Relaxed surfaces of Cs2Al3Si3Rb (P63/mcm)

Miller indices refer to the conventional cell with roughly a = 7.4 Å, c = 11.8 Å. A slab's termination, or an adsorbate's site, needn't be the most stable one. Unless it was free, the lattice is the bulk crystal's, which may come from another functional.

A (0001) slab (12 Al, 8 Cs, 4 Rb and 12 Si atoms), relaxed in r2SCAN:
36
Lattice="7.3742 0 0 0 12.7725 0 0 0 28.6233" pbc="T T F"
Cs 3.639 1.761 8.43
Cs 0.057 8.999 8.407
Rb 3.673 6.36 8.605
Si 4.917 4.248 11.124
Al 6.177 6.371 11.13
Al 6.188 2.124 11.193
Al 2.441 4.244 11.199
Si 1.257 6.411 11.164
Si 4.943 8.526 11.153
Al 2.489 8.558 11.246
Si 1.246 2.111 11.334
Al 6.123 10.708 11.277
Al 2.438 12.743 11.334
Si 4.91 0.031 11.374
Si 1.209 10.651 11.413
Rb 3.696 6.369 14.239
Cs 3.726 2.145 14.341
Cs 7.335 4.241 14.283
Cs 7.333 8.499 14.26
Rb 7.366 0.018 14.384
Cs 3.729 10.659 14.364
Si 6.151 6.355 17.25
Si 2.478 8.508 17.21
Si 2.441 4.275 17.289
Al 1.249 6.416 17.289
Al 4.939 8.451 17.346
Al 1.246 2.142 17.425
Al 4.874 4.262 17.431
Al 1.198 10.601 17.377
Al 4.885 0.015 17.494
Si 6.144 2.139 17.5
Si 6.119 10.633 17.47
Si 2.43 12.747 17.459
Rb 0.014 0.027 20.019
Cs 0.048 4.626 20.193
Cs 3.631 10.16 20.216

A (10-11) slab (24 Al, 16 Cs, 8 Rb and 24 Si atoms), relaxed in r2SCAN with the first 26 atoms held:
72
Lattice="14.2925 0 0 -3.8047 14.2493 0 0 0 27.7045" pbc="T T F"
Cs 1.439 0.384 11.965
Cs -0.463 7.509 11.965
Al 11.839 0.612 12.445
Si 10.57 5.37 12.442
Al 9.937 7.736 12.445
Si 8.668 12.495 12.442
Rb 6.683 5.601 12.909
Rb 4.781 12.725 12.909
Al 3.43 3.465 13.373
Si 2.796 5.832 13.375
Al 1.527 10.59 13.373
Si 0.894 12.956 13.375
Cs -0.463 3.693 13.852
Cs -2.366 10.817 13.852
Si 10.575 1.545 14.324
Al 9.937 3.936 14.324
Si 8.673 8.669 14.324
Al 8.034 11.06 14.324
Cs 6.683 1.784 14.796
Cs 4.781 8.909 14.796
Si 2.791 2.014 15.273
Al 1.519 6.771 15.276
Si 0.889 9.139 15.273
Al -0.383 13.896 15.276
Rb 11.927 7.001 15.74
Rb 10.025 14.126 15.74
Cs 8.057 5.917 7.899
Cs 3.437 0.879 8.063
Si 11.904 5.59 8.204
Cs 6.432 13.178 8.438
Si 10.684 12.898 8.458
Rb 0.915 4.714 9.127
Rb -0.867 10.722 9.09
Al 13.403 0.501 9.339
Si 4.595 6.447 9.33
Al 11.162 7.433 9.397
Si 2.756 13.605 9.37
Al 4.556 4.356 10.332
Al 2.679 11.478 10.303
Al 11.562 4.55 10.357
Al 9.866 11.73 10.437
Si 12.339 2.172 10.604
Si 10.499 9.307 10.654
Cs 8.516 2.348 10.801
Cs 6.683 9.373 10.762
Al 3.405 7.078 11.362
Al 1.531 14.194 11.393
Si 4.66 2.357 11.558
Si 2.794 9.511 11.573
Si 8.753 5.044 16.163
Si 6.892 12.196 16.178
Al 9.944 0.326 16.318
Al 8.092 7.448 16.363
Cs 3.025 12.105 16.915
Cs 4.793 5.12 16.957
Si 0.911 5.191 17.017
Si -0.849 12.345 17.108
Al 1.539 2.758 17.24
Al 8.804 3.063 17.433
Al -0.047 9.972 17.362
Al 6.921 10.187 17.412
Al 0.4 7.141 18.218
Si 8.634 0.918 18.306
Al -1.987 14.002 18.322
Si 6.834 8.082 18.372
Cs 10.604 9.968 18.833
Rb 4.972 1.182 18.911
Cs 12.295 4.058 19.015
Si 0.684 1.573 19.193
Si -0.234 8.94 19.54
Rb 3.457 8.537 19.65
Cs 7.929 13.706 19.658

A (10-10) slab (12 Al, 8 Cs, 4 Rb and 12 Si atoms), relaxed in r2SCAN:
36
Lattice="7.3742 0 0 0 12.2433 0 0 0 27.0238" pbc="T T F"
Cs 0 0 7.597
Cs 0 6.122 7.597
Si 5.098 3.061 7.975
Si 2.277 9.182 7.975
Al 3.006 3.061 8.966
Al 4.368 9.182 8.966
Al 5.973 3.061 10.229
Al 1.401 9.182 10.229
Rb 3.687 0 10.423
Si 1.115 3.061 10.38
Rb 3.687 6.122 10.423
Si 6.26 9.182 10.38
Cs 0 0 12.35
Cs 0 6.122 12.35
Si 4.892 3.061 12.434
Si 2.483 9.182 12.434
Al 2.447 3.061 12.46
Al 4.928 9.182 12.46
Si 1.204 3.061 14.59
Al 6.134 3.061 14.564
Al 1.241 9.182 14.564
Si 6.17 9.182 14.59
Cs 3.687 0 14.674
Cs 3.687 6.122 14.674
Rb 0 0 16.6
Si 4.802 3.061 16.644
Rb 0 6.122 16.6
Si 2.573 9.182 16.644
Al 2.286 3.061 16.795
Al 5.088 9.182 16.795
Al 6.694 3.061 18.057
Al 0.681 9.182 18.057
Si 1.411 3.061 19.048
Si 5.964 9.182 19.048
Cs 3.687 0 19.427
Cs 3.687 6.122 19.427

A (10-12) slab (18 Al, 12 Cs, 6 Rb and 18 Si atoms), relaxed in r2SCAN:
54
Lattice="7.3742 0 0 0 17.6928 0 0 0 29.6377" pbc="T T F"
Si 2.307 6.665 8.225
Cs 3.667 10.067 8.19
Cs 0.021 1.889 8.379
Al 4.309 5.625 8.797
Al 1.412 4.955 9.647
Si 4.949 13.959 9.665
Si 6.274 4.946 9.929
Rb 7.279 8.508 10.287
Al 2.927 13.029 10.296
Rb 3.826 17.412 10.461
Si 2.501 3.227 11.044
Al 5.878 12.161 11.042
Al 4.954 3.263 11.114
Si 1.003 11.965 11.151
Cs 0.183 15.7 11.674
Cs 3.602 6.96 12.108
Si 6.202 1.633 12.463
Al 1.29 1.677 12.497
Si 4.831 10.498 12.487
Al 2.356 10.508 12.554
Cs 0.021 5.361 13.42
Cs 3.758 14.232 13.605
Si 2.524 0.158 13.993
Al 4.988 0.152 13.974
Al 6.08 9.054 14.078
Si 1.139 9.077 14.15
Rb 3.687 3.862 14.819
Rb 0 12.708 14.819
Si 6.235 16.339 15.488
Si 4.851 7.566 15.645
Al 1.294 16.363 15.56
Al 2.386 7.571 15.664
Cs 3.616 11.185 16.033
Cs 7.353 2.363 16.218
Al 6.084 6.047 17.141
Al 5.019 14.908 17.084
Si 1.172 6.091 17.175
Si 2.543 14.919 17.15
Cs 3.773 0.764 17.529
Cs 7.191 9.716 17.964
Al 2.42 4.461 18.524
Si 6.371 13.452 18.486
Si 4.873 4.497 18.594
Al 1.496 13.255 18.596
Rb 3.549 8.004 19.177
Al 4.447 12.388 19.341
Rb 0.095 16.909 19.351
Si 1.101 2.778 19.709
Al 5.962 2.769 19.991
Si 2.425 11.458 19.972
Al 3.065 2.099 20.841
Cs 7.354 5.835 21.259
Si 5.068 1.059 21.413
Cs 3.708 15.35 21.448

A (20-23) slab (30 Al, 20 Cs, 10 Rb and 30 Si atoms), relaxed in r2SCAN with the first 33 atoms held:
90
Lattice="7.3742 0 0 3.6871 31.091 0 0 0 28.7402" pbc="T T F"
Cs 3.687 8.331 12.167
Al 2.448 12.053 12.377
Si 4.923 12.053 12.377
Cs 3.687 15.776 12.587
Si 2.461 19.501 12.792
Al 4.911 19.503 12.789
Rb 3.687 23.22 13.006
Si 4.913 26.939 13.22
Al 9.837 26.937 13.222
Cs 3.687 30.665 13.425
Al 1.239 3.297 13.634
Si 6.139 3.297 13.634
Cs 7.374 7.019 13.844
Al 6.15 10.747 14.047
Si 8.6 10.745 14.049
Rb 7.374 14.464 14.263
Si 6.148 18.183 14.477
Al 8.598 18.181 14.48
Cs 7.374 21.909 14.682
Al 6.135 25.631 14.892
Si 8.61 25.631 14.892
Cs 7.374 29.353 15.101
Si 2.461 1.988 15.306
Al 4.911 1.99 15.304
Rb 3.687 5.707 15.52
Al 2.463 9.424 15.737
Si 4.913 9.426 15.735
Cs 3.687 13.152 15.94
Si 2.452 16.874 16.149
Al 4.926 16.874 16.149
Cs 3.687 20.597 16.359
Si 4.913 24.323 16.564
Al 9.837 24.325 16.561
Cs 3.785 3.441 7.467
Cs 3.708 10.838 7.882
Si 5.021 0.128 8.264
Si 2.319 7.377 8.442
Rb 3.872 18.355 8.736
Si 5.024 14.805 8.845
Al 6.74 30.182 8.92
Cs 3.455 26.156 9.101
Al 4.394 6.645 9.187
Si 9.716 22.327 9.328
Al 2.976 14.038 9.604
Cs 7.613 2.187 9.704
Al 9.642 29.672 9.862
Si 4.773 29.571 10.049
Al 4.394 21.571 10.084
Al 1.419 5.906 10.157
Si 6.295 5.828 10.313
Rb 7.405 9.666 10.402
Al 5.951 13.335 10.567
Si 8.446 13.203 10.717
Cs 7.494 17.08 10.665
Al 8.806 20.836 11.022
Cs 7.246 24.575 11.016
Si 6.292 20.677 11.147
Al 6.137 28.244 11.55
Si 8.587 28.26 11.567
Rb 3.735 1.01 11.844
Al 4.933 4.548 11.906
Si 2.483 4.576 11.934
Rb 3.607 27.839 16.543
Al 1.244 0.733 17.029
Si 6.174 0.822 17.119
Cs 7.452 4.494 17.252
Si 1.095 8.252 17.395
Al 5.955 8.125 17.514
Si 6.302 15.707 17.808
Cs 7.256 11.886 17.865
Al 8.799 15.586 17.95
Rb 7.341 19.254 18.101
Si 8.474 23.063 18.199
Al 5.967 22.996 18.349
Al 2.985 7.36 18.474
Cs 7.294 26.637 18.618
Al 8.804 30.385 18.697
Si 6.303 30.614 18.676
Cs 3.737 3.085 18.922
Al 4.41 14.863 18.932
Si 5.055 6.614 19.209
Al 2.975 22.216 19.344
Al 4.422 29.497 19.51
Rb 3.511 10.635 19.73
Si 2.351 14.106 19.675
Si 5.072 21.537 20.086
Si 9.734 28.877 20.371
Cs 3.654 18.09 20.565
Cs 3.678 25.406 20.885
Rb 7.224 1.259 21.01

A (10-11) slab (24 Al, 16 Cs, 8 Rb and 24 Si atoms), relaxed in r2SCAN with the first 26 atoms held:
72
Lattice="14.2925 0 0 -3.8047 14.2493 0 0 0 27.7045" pbc="T T F"
Cs 10.488 6.617 11.965
Cs 8.585 13.741 11.965
Al 7.234 4.465 12.437
Si 6.596 6.856 12.437
Al 5.332 11.59 12.437
Si 4.694 13.981 12.437
Cs 3.342 4.709 12.909
Cs 1.439 11.833 12.909
Si 0.082 2.569 13.385
Al -0.551 4.936 13.388
Si -1.82 9.694 13.385
Al -2.454 12.061 13.388
Rb 10.488 2.8 13.852
Rb 8.585 9.925 13.852
Al 7.234 0.665 14.316
Si 6.601 3.031 14.319
Al 5.332 7.789 14.316
Si 4.699 10.156 14.319
Cs 3.342 0.892 14.796
Cs 1.439 8.017 14.796
Al 13.741 1.135 15.268
Si 12.477 5.869 15.268
Al 11.839 8.26 15.268
Si 10.575 12.994 15.268
Cs 8.585 6.109 15.74
Cs 6.683 13.233 15.74
Cs 4.434 5.331 7.833
Si 7.731 7.235 8.178
Rb -0.036 0.218 8.285
Cs 3.034 12.295 8.411
Si 10.462 0.355 8.457
Cs 11.522 3.873 8.609
Cs 10.176 9.848 8.954
Al 6.581 12.467 9.343
Si 1.99 2.911 9.359
Si 0.151 10.046 9.37
Al 7.955 5.325 9.466
Al 0.817 4.704 10.278
Al 6.964 8.027 10.331
Al -0.985 11.863 10.267
Al 9.158 0.974 10.436
Si 6.499 10.477 10.601
Si 8.496 3.379 10.673
Rb 5.271 1.551 10.897
Rb 3.293 8.551 10.958
Al 1.243 1.786 11.389
Al -0.67 8.905 11.359
Si -1.933 13.616 11.53
Si 0.013 6.497 11.565
Si 4.768 6.228 16.139
Si 2.909 13.359 16.175
Al 5.451 3.821 16.346
Al 3.538 10.939 16.316
Rb 1.488 4.175 16.746
Rb -0.49 11.175 16.808
Si 10.578 9.346 17.031
Si 12.574 2.249 17.104
Al 9.915 11.752 17.269
Al 5.766 0.863 17.438
Al 12.109 4.698 17.373
Al 3.963 8.021 17.427
Al 11.118 7.4 18.239
Si 4.63 2.679 18.334
Si 2.79 9.814 18.345
Al 12.492 0.259 18.361
Cs 8.897 2.877 18.75
Cs 7.551 8.852 19.096
Si 8.612 12.371 19.248
Cs 1.747 0.43 19.294
Rb 4.817 12.508 19.419
Si 11.342 5.49 19.527
Cs 0.346 7.395 19.872

A (10-11) slab (12 Al, 8 Cs, 4 Rb and 12 Si atoms), relaxed in r2SCAN with the first 15 atoms held:
36
Lattice="7.3742 0 0 3.6871 13.8088 0 0 0 27.2277" pbc="T T F"
Rb 3.687 2.474 11.488
Al 6.15 12.589 11.952
Si 8.6 12.587 11.955
Cs 7.374 8.886 12.432
Si 6.139 5.188 12.904
Al 8.614 5.188 12.904
Cs 7.374 1.49 13.375
Si 4.913 11.597 13.852
Al 9.837 11.596 13.855
Rb 3.687 7.902 14.319
Si 2.461 4.206 14.786
Al 4.911 4.208 14.783
Cs 3.687 0.505 15.263
Al 6.135 10.616 15.735
Si 8.61 10.616 15.735
Rb 7.432 10.153 7.509
Si 8.772 13.604 7.71
Cs 7.226 2.884 8.127
Si 6.049 7.076 8.865
Al 6.823 13.529 8.982
Al 8.061 6.461 9.839
Al 9.72 13.268 9.893
Cs 3.702 9.793 10.171
Si 4.819 13.654 10.225
Al 5.106 6.06 10.867
Si 2.625 6.118 11.136
Cs 7.462 6.887 16.34
Si 6.299 3.339 16.652
Al 1.443 3.251 16.802
Al 3.142 10.107 16.996
Rb 3.693 13.658 17.289
Si 5.238 9.562 17.799
Al 4.434 2.654 17.912
Cs 3.785 6.128 18.727
Si 2.35 2.078 18.756
Cs 7.336 12.169 19.287

A (20-21) slab (48 Al, 32 Cs, 16 Rb and 48 Si atoms), relaxed in r2SCAN with the first 50 atoms held:
144
Lattice="14.7485 0 0 3.6871 25.3056 0 0 0 28.7391" pbc="T T F"
Cs 3.687 24.231 12.31
Cs 11.061 24.231 12.31
Si 6.148 8.349 12.562
Si 13.523 8.349 12.562
Al 1.224 8.35 12.559
Al 8.598 8.35 12.559
Rb 7.374 17.77 12.825
Rb 14.748 17.77 12.825
Al 2.463 1.885 13.091
Si 4.913 1.886 13.088
Al 9.837 1.885 13.091
Si 12.287 1.886 13.088
Cs 3.687 11.31 13.34
Cs 11.061 11.31 13.34
Al 4.926 20.732 13.597
Si 9.826 20.732 13.597
Al 12.301 20.732 13.597
Si 17.2 20.732 13.597
Cs 7.374 4.849 13.855
Cs 14.748 4.849 13.855
Al 6.15 14.274 14.104
Si 8.6 14.273 14.107
Al 13.525 14.274 14.104
Si 15.974 14.273 14.107
Rb 7.374 23.694 14.37
Rb 14.748 23.694 14.37
Si 2.461 7.809 14.633
Al 4.911 7.809 14.636
Si 9.836 7.809 14.633
Al 12.285 7.809 14.636
Cs 3.687 17.233 14.885
Cs 11.061 17.233 14.885
Si 1.236 1.35 15.142
Al 6.135 1.35 15.142
Si 8.61 1.35 15.142
Al 13.509 1.35 15.142
Cs 7.374 10.773 15.399
Cs 14.748 10.773 15.399
Al 8.598 20.197 15.648
Al 15.972 20.197 15.648
Si 6.148 20.196 15.652
Si 13.523 20.196 15.652
Rb 3.687 4.312 15.914
Rb 11.061 4.312 15.914
Al 2.463 13.732 16.181
Si 4.913 13.733 16.177
Al 9.837 13.732 16.181
Si 12.287 13.733 16.177
Cs 3.687 23.157 16.429
Cs 11.061 23.157 16.429
Cs 10.604 11.591 8.132
Si 13.372 9.042 8.187
Si 6.002 9.075 8.193
Rb 0.07 0.019 8.256
Cs 7.246 18.563 8.446
Cs 14.899 19.099 8.417
Rb 7.073 5.211 8.531
Cs 3.521 12.049 8.535
Rb 14.372 5.33 8.587
Si 5.048 2.307 8.661
Si 12.396 2.366 8.686
Cs 7.928 23.919 8.996
Cs 14.09 24.008 9.076
Si 9.832 20.87 9.159
Si 17.132 21.844 9.24
Al 15.371 8.843 9.348
Al 7.952 8.783 9.418
Cs 11.352 17.266 9.462
Si 8.665 15.092 9.701
Si 16.093 15.383 9.737
Al 3.082 2.24 9.883
Al 10.417 2.316 9.881
Al 4.454 21.435 10.195
Al 12.455 8.737 10.389
Al 5.079 8.764 10.393
Al 11.695 20.953 10.514
Si 9.953 8.975 10.649
Cs 3.711 17.93 10.572
Si 2.575 9.027 10.654
Al 6.605 15.006 10.741
Al 14.067 15.045 10.802
Al 5.965 2.154 10.885
Al 13.334 2.203 10.907
Si 1.081 2.374 11.113
Si 8.452 2.414 11.144
Rb 14.632 11.704 11.21
Rb 7.365 11.705 11.276
Al 8.829 20.878 11.387
Al 16.209 21.236 11.449
Cs 3.686 5.514 11.494
Cs 11.042 5.515 11.564
Si 6.327 21.079 11.569
Si 13.723 21.189 11.638
Al 2.23 14.764 11.948
Al 9.628 14.753 11.942
Si 4.74 14.722 12.124
Si 12.148 14.773 12.122
Si 6.287 7.309 16.617
Si 13.695 7.36 16.616
Al 1.457 7.318 16.791
Al 8.808 7.329 16.797
Si 4.713 0.893 17.101
Si 12.108 1.004 17.171
Cs 7.394 16.568 17.175
Cs 14.749 16.569 17.245
Al 2.226 0.846 17.29
Al 9.606 1.204 17.352
Rb 3.804 10.378 17.529
Rb 11.07 10.378 17.463
Si 9.983 19.668 17.595
Si 17.355 19.708 17.626
Al 5.102 19.879 17.832
Al 4.368 7.037 17.937
Al 12.471 19.928 17.854
Al 11.831 7.076 17.998
Si 8.482 13.107 18.09
Si 15.86 13.055 18.085
Al 6.74 1.129 18.226
Cs 14.725 4.153 18.167
Al 13.357 13.319 18.346
Al 5.981 13.346 18.35
Al 13.982 0.648 18.544
Al 8.019 19.767 18.858
Al 15.354 19.843 18.856
Si 2.343 6.699 19.002
Si 9.771 6.991 19.038
Cs 7.084 4.817 19.277
Al 10.484 13.299 19.321
Al 3.064 13.239 19.391
Si 1.304 0.238 19.5
Si 8.604 1.212 19.58
Cs 8.033 23.38 19.663
Cs 14.194 23.469 19.743
Si 6.04 19.716 20.053
Si 13.387 19.775 20.079
Cs 14.915 10.033 20.205
Rb 4.063 16.753 20.152
Rb 11.363 16.871 20.208
Cs 3.536 2.983 20.322
Cs 11.19 3.519 20.294
Si 12.434 13.007 20.546
Rb 3.617 22.063 20.484
Cs 7.832 10.491 20.607
Si 5.063 13.041 20.552

A (20-23) slab (30 Al, 20 Cs, 10 Rb and 30 Si atoms), relaxed in r2SCAN with the first 33 atoms held:
90
Lattice="7.3742 0 0 3.6871 31.091 0 0 0 28.7446" pbc="T T F"
Cs 3.687 15.776 12.172
Si 2.461 19.501 12.377
Al 4.911 19.503 12.374
Rb 3.687 23.22 12.591
Si 4.913 26.939 12.805
Al 9.837 26.937 12.808
Cs 3.687 30.665 13.01
Al 1.239 3.297 13.22
Si 6.139 3.297 13.22
Cs 7.374 7.019 13.429
Al 6.15 10.747 13.632
Si 8.6 10.745 13.634
Rb 7.374 14.464 13.848
Si 6.148 18.183 14.062
Al 8.598 18.181 14.065
Cs 7.374 21.909 14.268
Al 6.135 25.631 14.477
Si 8.61 25.631 14.477
Cs 7.374 29.353 14.687
Si 2.461 1.988 14.892
Al 4.911 1.99 14.889
Rb 3.687 5.707 15.106
Al 2.463 9.424 15.322
Si 4.913 9.426 15.32
Cs 3.687 13.152 15.525
Si 2.452 16.874 15.735
Al 4.926 16.874 15.735
Cs 3.687 20.597 15.944
Si 4.913 24.323 16.149
Al 9.837 24.325 16.147
Rb 3.687 28.042 16.363
Al 1.224 0.668 16.58
Si 6.148 0.67 16.577
Cs 3.761 10.765 7.456
Si 2.29 7.51 8.193
Rb 3.865 18.33 8.296
Si 5.009 14.815 8.439
Cs 3.646 25.807 8.371
Al 4.298 6.522 8.829
Si 9.709 22.262 8.869
Cs 7.527 2.467 9.044
Al 2.966 14.018 9.185
Si 5.068 29.74 9.301
Al 4.392 21.548 9.658
Al 1.375 5.973 9.809
Rb 7.333 9.623 9.931
Si 6.253 5.949 10.028
Al 10.367 29.003 10.036
Al 5.94 13.331 10.145
Cs 7.499 17.058 10.223
Si 8.433 13.213 10.317
Al 8.8 20.81 10.597
Si 6.291 20.675 10.732
Cs 7.31 24.575 10.689
Al 5.968 28.262 11.011
Rb 3.691 0.934 11.198
Si 8.474 28.166 11.165
Si 2.462 4.572 11.533
Al 4.917 4.567 11.532
Cs 3.672 8.383 11.869
Al 2.439 11.993 11.915
Si 4.904 12.015 11.924
Cs 7.443 4.322 16.553
Al 6.121 8.205 17.053
Si 1.206 8.258 17.126
Cs 7.27 11.963 17.294
Si 6.295 15.736 17.422
Al 8.796 15.584 17.541
Rb 7.344 19.296 17.698
Si 8.475 23.069 17.782
Al 5.972 23.017 17.942
Cs 7.326 26.696 18.249
Si 6.291 30.543 18.208
Al 8.806 30.43 18.344
Al 4.412 14.841 18.533
Cs 3.804 3.042 18.634
Si 4.747 7.027 18.72
Rb 3.589 10.48 18.728
Al 2.256 6.777 18.758
Al 2.986 22.261 18.935
Si 2.349 14.039 19.225
Al 4.412 29.656 19.305
Al 6.63 5.953 19.633
Si 5.075 21.557 19.676
Cs 3.657 18.124 20.103
Si 9.711 28.979 20.082
Si 1.315 5.275 20.447
Rb 7.515 1.78 20.507
Cs 3.678 25.496 20.517
Cs 7.631 8.912 21.281

A (10-13) slab (36 Al, 24 Cs, 12 Rb and 36 Si atoms), relaxed in r2SCAN with the first 38 atoms held:
108
Lattice="14.7485 0 0 3.6871 22.7367 0 0 0 26.6966" pbc="T T F"
Cs 7.374 13.768 11.629
Cs 14.748 13.768 11.629
Si 4.923 19.004 11.915
Al 9.822 19.004 11.915
Si 12.297 19.004 11.915
Al 17.196 19.004 11.915
Cs 3.687 1.503 12.202
Cs 11.061 1.503 12.202
Al 1.224 6.731 12.493
Si 6.148 6.734 12.492
Al 8.598 6.731 12.493
Si 13.523 6.734 12.492
Rb 3.687 11.974 12.775
Rb 11.061 11.974 12.775
Al 6.15 17.217 13.057
Si 8.6 17.215 13.059
Al 13.525 17.217 13.057
Si 15.974 17.215 13.059
Cs 3.687 22.446 13.348
Cs 11.061 22.446 13.348
Si 2.452 4.945 13.635
Al 4.926 4.945 13.635
Si 9.826 4.945 13.635
Al 12.301 4.945 13.635
Cs 7.374 10.18 13.921
Cs 14.748 10.18 13.921
Si 4.913 15.411 14.211
Al 9.837 15.409 14.213
Si 12.287 15.411 14.211
Al 17.212 15.409 14.213
Rb 7.374 20.652 14.495
Rb 14.748 20.652 14.495
Al 1.224 3.158 14.776
Si 6.148 3.156 14.778
Al 8.598 3.158 14.776
Si 13.523 3.156 14.778
Cs 3.687 8.387 15.068
Cs 11.061 8.387 15.068
Cs 0.278 0.732 6.22
Si 12.495 1.847 8.504
Si 5.106 1.89 8.491
Cs 7.405 7.489 8.509
Cs 14.776 7.498 8.53
Al 10.443 0.749 8.728
Al 3.131 0.73 8.823
Si 2.317 12.405 9.137
Si 9.692 12.407 9.139
Rb 7.411 17.965 9.342
Rb 14.735 18.009 9.337
Al 4.308 11.237 9.41
Al 11.681 11.238 9.41
Al 9.713 22.58 9.463
Al 17.065 22.558 9.544
Si 4.81 22.549 9.692
Si 12.188 22.647 9.777
Cs 3.713 5.099 9.884
Cs 11.064 5.076 9.887
Al 8.78 10.43 10.172
Al 16.154 10.433 10.178
Si 6.255 10.317 10.372
Si 13.627 10.318 10.378
Cs 3.674 15.64 10.443
Cs 11.057 15.636 10.444
Al 6.136 20.817 10.785
Si 8.596 20.849 10.838
Al 13.479 20.857 10.807
Si 15.944 20.845 10.888
Rb 7.351 3.229 11.106
Rb 14.738 3.214 11.137
Si 2.46 8.51 11.308
Al 4.912 8.521 11.333
Si 9.832 8.506 11.3
Al 12.283 8.518 11.331
Al 6.13 13.619 15.366
Si 8.6 13.612 15.395
Al 13.505 13.621 15.367
Si 15.975 13.614 15.399
Cs 3.55 18.819 15.768
Cs 10.94 18.901 15.764
Si 9.849 1.335 15.867
Al 12.297 1.34 15.898
Al 4.936 1.349 15.951
Si 2.462 1.389 15.966
Rb 7.431 6.547 15.996
Rb 14.802 6.525 16.008
Si 4.78 11.826 16.349
Si 12.154 11.829 16.349
Al 2.262 11.684 16.567
Al 9.637 11.685 16.565
Cs 7.312 16.994 16.826
Cs 14.66 17.009 16.839
Si 17.317 22.269 16.833
Al 5.095 22.169 17.01
Si 9.961 22.36 16.961
Al 12.459 22.303 17.181
Al 6.71 10.861 17.344
Al 14.083 10.861 17.345
Cs 3.865 4.439 17.45
Cs 10.86 4.383 17.486
Si 8.7 9.681 17.574
Si 16.072 9.681 17.576
Al 15.371 21.376 17.845
Al 8.001 21.42 17.855
Rb 3.628 14.601 17.964
Rb 11.003 14.607 17.961
Si 6.007 20.235 18.107
Si 13.369 20.25 18.116
Cs 14.852 1.84 19.195

A (10-12) slab (18 Al, 12 Cs, 6 Rb and 18 Si atoms), relaxed in r2SCAN with the first 18 atoms held:
54
Lattice="7.3742 0 0 0 17.6928 0 0 0 28.9012" pbc="T T F"
Si 2.452 6.354 12.609
Al 4.926 6.354 12.609
Si 1.236 15.201 12.609
Al 6.135 15.201 12.609
Cs 0 1.163 13.346
Cs 3.687 10.009 13.346
Al 1.224 4.824 14.076
Si 6.148 4.821 14.078
Al 2.463 13.67 14.076
Si 4.913 13.668 14.078
Rb 0 8.472 14.819
Rb 3.687 17.319 14.819
Si 2.461 3.277 15.559
Al 4.911 3.274 15.562
Si 1.226 12.123 15.559
Al 6.15 12.121 15.562
Cs 3.687 6.935 16.292
Cs 0 15.782 16.292
Si 5.056 2.467 8.325
Cs 3.922 6.17 8.266
Si 6.005 11.313 8.325
Cs 7.14 15.017 8.266
Al 3.066 1.346 8.759
Al 0.621 10.192 8.759
Al 5.983 0.678 9.65
Al 5.079 9.525 9.65
Si 1.106 0.568 9.825
Si 2.581 9.415 9.825
Rb 0.11 4.301 10.213
Rb 3.577 13.148 10.213
Al 1.231 7.865 11.131
Al 2.456 16.711 11.131
Si 6.153 7.876 11.154
Si 4.908 16.722 11.154
Cs 3.699 2.797 11.985
Cs 7.363 11.643 11.985
Al 1.253 1.825 17.119
Al 2.435 10.671 17.119
Si 6.164 1.845 17.205
Si 4.898 10.691 17.205
Cs 0.074 5.497 17.781
Cs 3.614 14.343 17.781
Al 5.099 0.179 18.654
Si 2.608 0.422 18.651
Al 5.962 9.025 18.654
Si 1.079 9.268 18.651
Rb 3.764 3.833 19.065
Rb 7.297 12.68 19.065
Al 2.907 8.054 19.537
Al 0.78 16.9 19.537
Si 5.014 7.271 20.125
Si 6.047 16.117 20.125
Cs 7.119 2.153 21.214
Cs 3.942 11 21.214

A (20-21) slab (24 Al, 16 Cs, 8 Rb and 24 Si atoms), relaxed in r2SCAN with the first 27 atoms held:
72
Lattice="7.3742 0 0 3.6871 25.3056 0 0 0 28.4762" pbc="T T F"
Cs 7.374 16.696 12.047
Al 2.463 0.815 12.296
Si 4.913 0.814 12.299
Rb 3.687 10.235 12.562
Al 4.911 19.656 12.828
Si 9.836 19.656 12.825
Cs 7.374 3.775 13.077
Al 6.135 13.197 13.334
Si 8.61 13.197 13.334
Cs 7.374 22.619 13.592
Si 2.461 6.738 13.844
Al 4.911 6.739 13.841
Rb 3.687 16.159 14.107
Si 1.226 0.274 14.37
Al 6.15 0.273 14.373
Cs 7.374 9.698 14.622
Si 6.139 19.121 14.879
Al 8.614 19.121 14.879
Cs 3.687 3.237 15.137
Al 2.463 12.662 15.385
Si 4.913 12.661 15.389
Rb 3.687 22.082 15.652
Al 1.224 6.197 15.918
Si 6.148 6.198 15.914
Cs 7.374 15.622 16.166
Al 6.135 25.044 16.424
Si 8.61 25.044 16.424
Si 5.063 1.364 7.93
Cs 7.733 4.03 7.861
Cs 3.713 11.269 8.135
Rb 7.602 22.837 8.224
Si 9.711 20.037 8.435
Cs 3.701 16.449 8.624
Si 8.656 13.676 8.912
Al 3.103 1.164 9.156
Si 2.393 7.64 9.447
Cs 7.204 9.986 9.591
Al 4.297 20.022 9.669
Al 6.001 1.174 10.134
Al 6.698 13.615 10.121
Si 1.121 1.484 10.387
Al 4.422 7.47 10.535
Al 8.758 19.924 10.631
Rb 3.755 4.147 10.905
Si 6.284 20.245 10.905
Al 2.228 13.456 11.139
Cs 3.671 23.271 11.235
Si 4.721 13.584 11.362
Al 1.454 7.218 11.682
Si 6.315 7.239 11.883
Cs 3.683 8.953 16.87
Si 10.037 18.815 16.907
Al 5.17 18.669 17.039
Rb 7.355 2.751 17.124
Si 8.44 12.245 17.401
Al 5.93 12.248 17.565
Si 2.584 5.516 17.821
Al 10.482 24.736 17.804
Al 5.095 5.684 18.069
Cs 7.626 21.943 18.116
Al 8.161 18.412 18.26
Cs 3.563 15.563 18.611
Al 2.98 11.996 18.724
Si 5.221 24.445 18.672
Al 8.006 5.515 19.131
Si 6.111 18.014 19.248
Rb 7.016 8.952 19.768
Si 5.023 11.906 19.794
Cs 3.481 2.408 19.951
Cs 3.966 20.882 20.092
Si 5.999 5.224 20.25
Rb 7.335 14.333 20.418
